Relaxed surfaces of CuIr7GeBi4Se8Te3 (R3)

Miller indices refer to the conventional cell with roughly a = 9.0 Å, c = 21.6 Å. A slab's termination, or an adsorbate's site, needn't be the most stable one. Unless it was free, the lattice is the bulk crystal's, which may come from another functional.

A (01-12) slab (8 Bi, 2 Cu, 2 Ge, 14 Ir, 16 Se and 6 Te atoms), relaxed in r2SCAN with the first 24 atoms held:
48
Lattice="8.9119 0 0 0 8.923 0 0 0 25.6012" pbc="T T F"
Se 6.617 1.092 10.287
Se 1.066 2.344 10.266
Bi 2.201 5.652 10.428
Te 5.722 6.679 10.47
Ir 8.844 4.431 11.127
Ir 4.537 4.462 11.107
Cu 8.904 0 11.17
Ir 4.537 8.873 11.221
Te 6.69 3.21 11.835
Bi 3.257 2.217 11.918
Se 7.842 6.608 12.015
Se 2.341 7.853 12.066
Se 1.109 4.462 13.536
Se 5.489 0 13.59
Se 0.023 1.223 13.559
Bi 4.449 5.516 13.601
Ir 6.665 2.175 14.225
Ir 2.211 6.768 14.344
Ir 6.715 6.798 14.296
Ir 2.241 2.185 14.387
Te 0.024 7.957 15.007
Ge 3.344 0 15.109
Se 4.461 3.188 15.059
Bi 7.808 4.462 15.104
Bi 0.05 1.274 7.121
Se 5.731 0.086 7.287
Se 1.082 4.564 7.37
Se 4.505 5.874 7.356
Ir 2.249 6.666 8.024
Ir 6.701 2.234 8.196
Ir 2.181 2.492 8.168
Ir 6.686 6.756 8.192
Se 0.038 7.772 8.495
Te 4.502 3.513 8.634
Bi 3.371 0.082 8.703
Ge 7.808 4.501 8.758
Se 2.204 5.617 16.62
Se 5.6 6.805 16.585
Bi 6.762 1.191 16.778
Te 1.354 2.262 16.892
Ir 0.198 8.906 17.304
Ir 4.425 8.889 17.272
Cu 4.911 3.741 17.362
Ir 0.102 4.527 17.403
Te 2.33 7.703 18.209
Se 3.548 2.05 18.331
Bi 7.789 6.793 18.315
Se 7.041 3.436 18.374

A (01-12) slab (8 Bi, 2 Cu, 2 Ge, 14 Ir, 16 Se and 6 Te atoms), relaxed in r2SCAN with the first 24 atoms held:
48
Lattice="8.9119 0 0 0 8.923 0 0 0 25.609" pbc="T T F"
Se 5.554 0 10.5
Se 4.468 5.684 10.523
Bi 8.893 1.055 10.565
Se 1.021 4.462 10.554
Ir 2.198 6.637 11.189
Ir 2.248 2.336 11.26
Ir 6.656 2.306 11.308
Ir 6.686 6.647 11.351
Te 4.469 3.495 11.971
Se 8.906 7.65 12.023
Bi 3.341 0 12.068
Ge 7.789 4.462 12.073
Se 1.066 2.344 13.536
Se 6.617 1.092 13.557
Bi 2.201 5.652 13.697
Te 5.722 6.679 13.739
Cu 8.904 0 14.44
Ir 8.844 4.431 14.397
Ir 4.537 4.462 14.377
Ir 4.537 8.873 14.491
Te 6.69 3.21 15.105
Bi 3.257 2.217 15.188
Se 7.842 6.608 15.285
Se 2.341 7.853 15.335
Bi 6.591 1.115 7.293
Te 1.19 2.095 7.286
Se 2.051 5.336 7.326
Se 5.363 6.788 7.347
Ir 8.909 8.918 8.138
Ir 0.122 4.285 8.335
Cu 4.255 4.768 8.299
Ir 4.43 8.853 8.405
Te 2.157 7.62 8.7
Bi 7.682 6.623 8.803
Se 3.338 2.117 8.948
Se 6.788 3.313 8.984
Se 5.526 8.861 16.943
Se 1.094 4.451 17.017
Bi 4.45 5.487 16.957
Se 8.885 1.185 17.07
Ir 6.596 2.162 17.389
Ir 6.802 6.702 17.44
Ir 2.143 6.752 17.502
Ir 2.219 2.179 17.582
Ge 3.089 8.901 17.873
Se 4.435 3.046 18.283
Bi 7.682 4.378 18.52
Te 8.876 7.804 18.454

A (11-20) slab (12 Bi, 3 Cu, 3 Ge, 21 Ir, 24 Se and 9 Te atoms), relaxed in r2SCAN with the first 39 atoms held:
72
Lattice="8.9119 0 0 -0.0223 12.6112 0 0 0 29.9406" pbc="T T F"
Bi 0.019 8.757 11.654
Se 2.294 11.75 11.692
Se -0.001 2.41 11.822
Bi 2.266 5.584 11.79
Se 5.537 7.172 12.746
Bi 5.677 0.769 12.816
Ir 2.269 3.076 12.775
Ir 6.693 3.238 12.785
Te 7.657 5.626 12.817
Ir 2.256 9.501 12.906
Ir 6.664 9.452 12.936
Se 7.846 11.728 12.943
Te 2.245 0.686 13.81
Se 4.473 3.91 13.788
Se 2.126 7.222 13.991
Te 4.443 10.163 14.094
Ir 8.842 6.378 15.011
Ir 0.068 12.589 15.031
Se 7.825 2.387 15.061
Bi 1.127 3.955 15.061
Cu 4.475 6.327 15.061
Se 7.89 8.747 15.061
Ge 1.123 10.266 15.061
Ir 4.375 12.57 15.061
Bi 4.486 2.452 16.116
Se 6.761 5.444 16.153
Se 4.444 8.715 16.283
Bi 6.711 11.89 16.251
Se 1.093 0.866 17.208
Ir 6.714 9.381 17.236
Ir 2.226 9.544 17.246
Bi 1.21 7.075 17.278
Te 3.19 11.932 17.279
Ir 2.219 3.147 17.397
Ir 6.723 3.195 17.367
Se 3.401 5.423 17.405
Se 0.006 10.215 18.249
Te 6.689 6.992 18.271
Se 6.593 0.917 18.452
Se 5.198 5.305 8.259
Ir 6.301 3.223 8.835
Se 6.391 0.821 9.29
Te 6.742 7.23 9.263
Te 8.621 3.924 9.445
Bi 5.53 10.219 10.541
Se 3.398 2.385 10.632
Ir 8.729 6.246 10.61
Ir 4.634 6.31 10.639
Se 3.354 8.618 10.556
Ir 4.416 0.066 10.658
Cu 8.037 0.387 10.921
Ge 5.377 3.967 10.883
Te 0.014 3.858 18.579
Ir 4.466 0.208 19.421
Se 3.451 2.444 19.441
Ge 5.534 4.032 19.442
Ir 4.499 6.29 19.469
Se 3.268 8.652 19.469
Bi 5.451 10.272 19.47
Ir 8.855 6.254 19.58
Bi 0.081 8.791 20.634
Cu 7.308 0.692 20.733
Se 0.005 2.452 20.857
Bi 2.292 5.616 20.938
Ir 2.361 3.003 21.472
Ir 6.595 3.261 21.499
Se 5.534 7.19 21.601
Ir 6.567 9.38 21.628
Te 7.634 5.551 21.798
Bi 4.925 0.376 22.085
Se 7.354 11.536 22.347
Se 4.471 3.199 22.589

A (10-11) slab (16 Bi, 4 Cu, 4 Ge, 28 Ir, 32 Se and 12 Te atoms), relaxed in r2SCAN with the first 42 atoms held:
96
Lattice="8.9119 0 0 0.0223 15.4487 0 0 0 29.0596" pbc="T T F"
Te 8.914 2.591 11.636
Te 4.469 10.315 11.636
Ir 6.693 1.341 12.171
Ir 2.189 1.363 12.224
Ir 0.07 5.113 12.237
Ir 2.248 9.065 12.171
Ir 6.656 9.088 12.224
Ir 4.537 12.838 12.237
Ir 4.377 5.112 12.273
Ir 8.844 12.837 12.273
Bi 4.426 0.033 12.816
Bi 8.893 7.758 12.816
Se 5.511 3.203 13.48
Se 1.066 10.928 13.48
Se 5.554 7.096 13.64
Se 1.109 14.82 13.64
Te 2.223 4.985 13.679
Te 6.69 12.709 13.679
Bi 7.785 0.652 14.545
Se 2.15 2.498 14.514
Bi 7.702 4.479 14.538
Bi 3.341 8.376 14.545
Se 6.617 10.222 14.514
Bi 3.257 12.203 14.538
Se 8.906 7.604 15.559
Se 4.461 15.328 15.559
Cu 4.437 2.588 15.916
Ir 2.198 6.338 15.904
Cu 8.904 10.312 15.916
Ir 6.665 14.062 15.904
Ir 0.07 2.6 15.986
Ir 6.686 6.476 15.989
Ir 4.537 10.325 15.986
Ir 2.241 14.2 15.989
Se 4.468 5.244 16.297
Se 0.023 12.968 16.297
Te 1.255 0.72 17.342
Se 6.786 2.701 17.306
Se 1.021 4.563 17.313
Te 5.722 8.444 17.342
Se 2.341 10.425 17.306
Se 5.489 12.287 17.313
Bi 7.812 9.684 7.146
Se 6.075 1.541 7.21
Bi 7.187 6.062 7.388
Se 0.018 12.089 7.899
Se 4.298 4.687 8.009
Ir 6.596 3.723 8.63
Cu 7.51 0.584 8.821
Ir 8.823 7.802 8.823
Ir 2.147 11.327 8.768
Ir 6.682 11.524 8.831
Ir 4.824 0.317 8.912
Se 8.873 2.738 8.935
Ir 2.238 3.87 8.94
Cu 4.863 6.784 8.999
Se 4.45 10.375 8.978
Se 2.537 0.222 9.913
Te 1.181 5.87 9.982
Te 5.64 13.555 9.978
Se 6.732 7.888 10.059
Se 1.015 9.678 10.078
Se 5.442 2.167 10.217
Bi 2.197 13.037 10.811
Bi 6.657 5.236 10.872
Ge 3.292 3.261 11.043
Se 3.348 7.04 10.999
Ge 7.797 10.967 10.954
Se 7.781 14.809 10.966
Ge 7.832 5.81 18.084
Bi 6.716 0.067 18.186
Bi 2.198 7.825 18.174
Ge 3.349 13.554 18.184
Se 3.369 1.945 18.276
Se 7.824 9.676 18.356
Te 4.386 5.114 18.951
Te 0.114 12.9 19.119
Ir 6.664 4.087 19.412
Ir 2.359 11.618 19.44
Ir 6.684 11.744 19.367
Ir 0.183 0.022 19.509
Ir 2.204 3.878 19.479
Ir 4.425 15.4 19.523
Ir 4.523 7.589 19.558
Ir 8.805 7.649 19.569
Bi 4.659 10.25 20.136
Bi 8.799 2.611 20.171
Te 6.712 6.559 20.732
Se 5.526 13.538 20.691
Se 1.106 5.77 20.789
Se 5.534 2.04 20.897
Se 1.155 9.481 20.93
Te 2.292 15.433 21.139
Se 3.387 12.285 21.52
Bi 3.096 2.824 21.801
Bi 2.965 7.557 21.766

A (2-1-13) slab (12 Bi, 3 Cu, 3 Ge, 21 Ir, 24 Se and 9 Te atoms), relaxed in r2SCAN with the first 27 atoms held:
72
Lattice="8.9119 0 0 4.4448 14.7955 0 0 0 25.3994" pbc="T T F"
Se 3.446 1.04 10.54
Te 7.657 8.464 10.564
Se 4.444 14.716 11.033
Te 8.91 2.518 11.41
Se 6.761 5.368 11.821
Ge 5.59 1.688 11.914
Se 5.537 9.187 11.932
Ir 6.714 14.138 12.041
Cu 4.475 6.732 12.154
Ir 8.842 6.799 12.178
Ir 11.138 14.198 12.192
Se 3.401 4.227 12.335
Se 12.27 11.777 12.392
Se 11.038 8.082 12.508
Bi 8.93 10.85 12.9
Se 8.918 13.578 13.227
Bi 10.122 5.046 13.775
Bi 5.571 12.445 13.811
Bi 2.266 1.303 13.891
Ir 4.535 2.706 14.003
Ir 8.842 2.67 13.998
Te 6.689 4.112 14.124
Ir 6.664 9.987 14.075
Ir 11.168 10.035 14.107
Se 7.89 7.764 14.343
Te 7.657 0.391 14.367
Se 4.444 6.644 14.836
Se 8.911 7.845 7.4
Te 8.264 10.662 7.54
Se 6.97 13.388 7.854
Se 1.844 1.742 8.143
Ir 11.06 7.373 8.447
Ir 4.146 0.309 8.46
Se 6.173 1.679 8.514
Ge 5.835 9.58 8.477
Se 12.476 12.437 8.485
Se 7.601 4.99 8.575
Ir 6.679 7.338 8.552
Cu 4.902 14.54 8.632
Bi 4.391 3.992 8.691
Se 4.377 6.709 9.382
Bi 10.177 13.213 9.799
Bi 9.924 5.557 9.974
Bi 11.15 9.449 10.046
Ir 8.798 10.773 10.129
Ir 4.594 10.816 10.169
Ir 2.29 3.137 10.263
Ir 6.646 3.315 10.323
Te 6.72 12.263 10.293
Te 4.459 9.247 15.242
Ge 10.079 8.342 15.496
Cu 8.726 12.96 15.638
Se 11.112 12.04 15.707
Se 5.24 1.189 15.843
Ir 6.756 6.058 15.876
Ir 2.186 6.164 16.007
Ir 4.359 13.376 16.063
Se 7.692 10.727 16.262
Ir 2.778 1.706 16.441
Se 3.504 3.999 16.379
Se 6.715 14.183 16.607
Bi 9.134 2.694 16.683
Se 8.925 5.467 17.025
Ir 6.808 1.733 17.509
Ir 9.112 9.04 17.572
Ir 4.18 9.236 17.728
Bi 5.841 4.275 17.814
Bi 6.529 7.924 17.886
Bi 5.503 11.589 17.859
Te 10.946 10.737 18.043
Se 12.219 14.454 18.069
Te 2.266 7.492 18.399
